Relaxed surfaces of SiCd2Te4 (I-4)

Miller indices refer to the conventional cell with roughly a = 6.2 Å, c = 11.9 Å. A slab's termination, or an adsorbate's site, needn't be the most stable one. Unless it was free, the lattice is the bulk crystal's, which may come from another functional.

A (110) slab (16 Cd, 8 Si and 32 Te atoms), relaxed in r2SCAN+rVV10 with the first 26 atoms held:
56
Lattice="7.271 0 0 -2.7408 13.8184 0 0 0 31.4441" pbc="T T F"
Cd 1.133 3.455 11.659
Cd 3.398 10.364 11.659
Te 0.823 6.226 11.862
Te 3.088 13.135 11.862
Te 4.668 6.267 13.499
Te -0.338 13.176 13.499
Si 0 0 13.792
Cd 4.768 3.455 13.792
Si 2.265 6.909 13.792
Cd -0.238 10.364 13.792
Te 0.138 2.483 14.085
Te 2.403 9.393 14.085
Te 1.166 5.752 15.722
Te 3.431 12.661 15.722
Cd 3.635 0 15.925
Cd -1.37 6.909 15.925
Te 3.326 2.771 16.128
Te -1.68 9.68 16.128
Te -0.1 2.812 17.765
Te 2.165 9.721 17.765
Cd 0 0 18.058
Si 4.768 3.455 18.058
Cd 2.265 6.909 18.058
Si -0.238 10.364 18.058
Te 4.906 5.938 18.351
Te -0.1 12.847 18.351
Te 3.512 12.86 6.798
Te -1.2 10.026 7.073
Te 3.358 3.047 7.353
Cd 4.057 0.365 7.514
Cd -1.484 7.567 7.97
Te 2.313 9.893 9.026
Te -0.084 2.857 9.139
Cd 4.367 13.745 9.243
Si 4.736 3.409 9.341
Si -0.154 10.581 9.295
Te -0.148 13.035 9.695
Te 4.924 5.905 9.868
Cd 2.496 7.326 9.973
Te -1.237 9.344 11.247
Te 3.692 2.373 11.408
Te -1.417 9.169 19.967
Te 3.751 2.403 20.113
Cd 1.202 3.598 20.18
Te 0.875 6.333 20.391
Cd 3.27 10.256 20.351
Te 3.147 13.107 20.491
Si 0.333 0.366 21.938
Cd 5.198 4.08 21.885
Cd -0.136 10.541 21.986
Si 2.203 6.804 22.525
Te 0.324 2.795 22.805
Te 4.695 6.587 22.754
Te 2.244 9.405 22.833
Te -0.577 13.053 23.046
Te 0.803 5.753 24.218

A (110) slab (16 Cd, 8 Si and 32 Te atoms), relaxed in r2SCAN+rVV10:
56
Lattice="8.5321 0 0 0 11.776 0 0 0 31.4441" pbc="T T F"
Te 7.342 1.77 6.361
Te 4.109 6.371 7.29
Si 0.627 1.074 7.862
Cd 6.12 0.172 8.236
Te 0.042 10.569 8.834
Te 4.475 4.171 8.928
Cd 2.003 2.912 9.149
Cd 5.228 8.043 9.115
Te 8.184 4.443 9.222
Te 3.894 10.598 9.166
Te 1.941 7.421 10.938
Te 6.176 1.6 11.056
Si 8.462 5.871 11.199
Si 4.187 0.042 11.394
Cd 4.177 5.649 11.358
Cd 0.021 11.723 11.442
Te 6.491 7.459 11.535
Te 2.277 1.631 11.723
Te 0.282 4.439 13.273
Te 4.514 10.204 13.29
Cd 2.134 8.694 13.422
Cd 6.466 2.989 13.551
Te 3.986 4.262 13.817
Te 8.259 10.157 13.755
Te 1.908 1.587 15.483
Te 6.216 7.43 15.475
Si 4.271 5.856 15.742
Cd 4.226 11.74 15.693
Si 8.527 11.744 15.702
Cd 0.04 5.852 15.751
Te 6.582 1.542 15.969
Te 2.358 7.475 15.961
Te 0.28 10.15 17.627
Te 4.539 4.269 17.689
Cd 6.332 8.877 17.893
Cd 2.132 2.806 18.022
Te 8.284 4.316 18.154
Te 3.984 10.327 18.171
Te 1.989 7.519 19.722
Te 6.307 1.571 19.91
Cd 4.245 5.835 20.002
Si 0.079 5.93 20.05
Cd 0.089 11.537 20.086
Si 4.336 11.759 20.245
Te 6.622 7.488 20.388
Te 2.325 1.533 20.506
Te 4.614 10.331 22.222
Cd 7.57 2.155 22.329
Te 0.372 4.71 22.278
Cd 2.263 8.8 22.295
Te 8.323 10.059 22.516
Te 4.224 4.681 22.61
Cd 6.678 6.06 23.208
Si 3.639 6.962 23.582
Te 0.157 0.483 24.154
Te 5.457 7.658 25.083

A (110) slab (16 Cd, 8 Si and 32 Te atoms), relaxed in r2SCAN+rVV10 with the first 26 atoms held:
56
Lattice="7.271 0 0 -2.7408 13.8184 0 0 0 31.4441" pbc="T T F"
Te 3.326 2.771 11.659
Te -1.68 9.68 11.659
Te -0.1 2.812 13.296
Te 2.165 9.721 13.296
Cd 0 0 13.589
Si 4.768 3.455 13.589
Cd 2.265 6.909 13.589
Si -0.238 10.364 13.589
Te 4.906 5.938 13.882
Te -0.1 12.847 13.882
Te 3.669 2.297 15.519
Te -1.337 9.206 15.519
Cd 1.133 3.455 15.722
Cd 3.398 10.364 15.722
Te 0.823 6.226 15.925
Te 3.088 13.135 15.925
Te 4.668 6.267 17.562
Te -0.338 13.176 17.562
Si 0 0 17.855
Cd 4.768 3.455 17.855
Si 2.265 6.909 17.855
Cd -0.238 10.364 17.855
Te 0.138 2.483 18.148
Te 2.403 9.393 18.148
Te 1.166 5.752 19.785
Te 3.431 12.661 19.785
Te 3.479 13.432 6.915
Te 0.749 6.025 7.209
Cd 3.063 10.971 7.753
Te 4.609 6.21 8.803
Te -0.254 13.242 8.832
Te 0.355 2.669 8.874
Si 0.044 0.214 9.106
Si 2.082 6.632 9.065
Te 2.419 9.182 9.613
Cd 5.207 3.617 9.724
Cd 0.073 10.667 9.778
Te 3.521 12.787 11.077
Te 1.132 5.794 11.269
Cd 5.807 6.844 11.297
Cd 0.914 13.805 11.381
Cd 5.872 6.954 20.09
Cd 0.816 13.707 20.143
Te -1.608 9.722 20.186
Te 3.45 2.717 20.346
Cd 0.348 0.09 21.746
Cd 2.571 7.337 21.673
Te -0.089 2.885 21.848
Si 4.769 3.591 22.347
Si -0.27 10.15 22.318
Te 2.219 9.884 22.518
Te 4.969 6.147 22.704
Te -0.099 12.762 22.664
Cd 1.735 2.821 23.79
Te -1.676 9.182 24.03
Te 4.232 2.493 24.56

A (110) slab (24 Cd, 12 Si and 48 Te atoms), relaxed in r2SCAN+rVV10 with the first 26 atoms held:
84
Lattice="7.271 0 0 -2.7408 13.8184 0 0 0 39.9762" pbc="T T F"
Cd 3.635 0 15.925
Cd -1.37 6.909 15.925
Te 3.326 2.771 16.128
Te -1.68 9.68 16.128
Te -0.1 2.812 17.765
Te 2.165 9.721 17.765
Cd 0 0 18.058
Si 4.768 3.455 18.058
Cd 2.265 6.909 18.058
Si -0.238 10.364 18.058
Te 4.906 5.938 18.351
Te -0.1 12.847 18.351
Te 3.669 2.297 19.988
Te -1.337 9.206 19.988
Cd 1.133 3.455 20.191
Cd 3.398 10.364 20.191
Te 0.823 6.226 20.394
Te 3.088 13.135 20.394
Te 4.668 6.267 22.031
Te -0.338 13.176 22.031
Si 0 0 22.324
Cd 4.768 3.455 22.324
Si 2.265 6.909 22.324
Cd -0.238 10.364 22.324
Te 0.138 2.483 22.617
Te 2.403 9.393 22.617
Te 3.42 12.804 6.645
Te -1.239 10.004 6.944
Te 3.21 3.046 7.243
Cd 4.019 0.393 7.37
Cd 5.62 7.618 7.982
Te -0.221 2.896 8.843
Te 2.264 9.804 8.828
Cd 4.395 13.763 9.011
Si -0.171 10.587 9.145
Si 4.603 3.427 9.223
Te -0.153 13.04 9.574
Te 4.769 5.902 9.835
Cd 2.294 7.316 10.001
Te -1.229 9.344 11.11
Te 3.615 2.379 11.307
Cd 0.978 3.325 11.324
Cd 3.445 10.44 11.351
Te 3.134 13.194 11.65
Te 0.72 6.135 11.915
Te -0.316 13.192 13.441
Te 4.645 6.291 13.494
Si 7.262 0.005 13.657
Cd 4.711 3.445 13.715
Cd -0.276 10.372 13.692
Si 2.23 6.922 13.781
Te 2.408 9.438 13.842
Te 0.117 2.511 13.892
Te 3.446 12.7 15.65
Te 1.161 5.763 15.733
Te 1.146 5.753 24.285
Te 3.458 12.677 24.29
Cd 5.837 6.858 24.55
Cd 0.888 13.791 24.507
Te 3.334 2.765 24.684
Te -1.617 9.656 24.734
Te -0.11 2.863 26.494
Te 2.253 9.681 26.471
Cd 0.054 0.012 26.638
Si 4.711 3.43 26.684
Cd 2.203 6.864 26.67
Si -0.172 10.334 26.68
Te 4.858 5.931 27.048
Te -0.044 12.83 26.984
Te 3.55 2.212 28.589
Te -1.197 9.305 28.745
Cd 3.541 10.513 28.864
Te 3.194 13.246 28.997
Cd 0.999 3.337 29.076
Te 0.87 6.179 29.145
Cd 0.256 10.996 30.507
Cd 4.844 3.562 30.616
Si 2.608 7.251 30.572
Si 4.494 13.699 31.154
Te -0.282 13.495 31.389
Te -0.049 2.468 31.531
Te 2.629 9.684 31.453
Te 4.403 6.075 31.691
Te 3.099 12.632 32.843
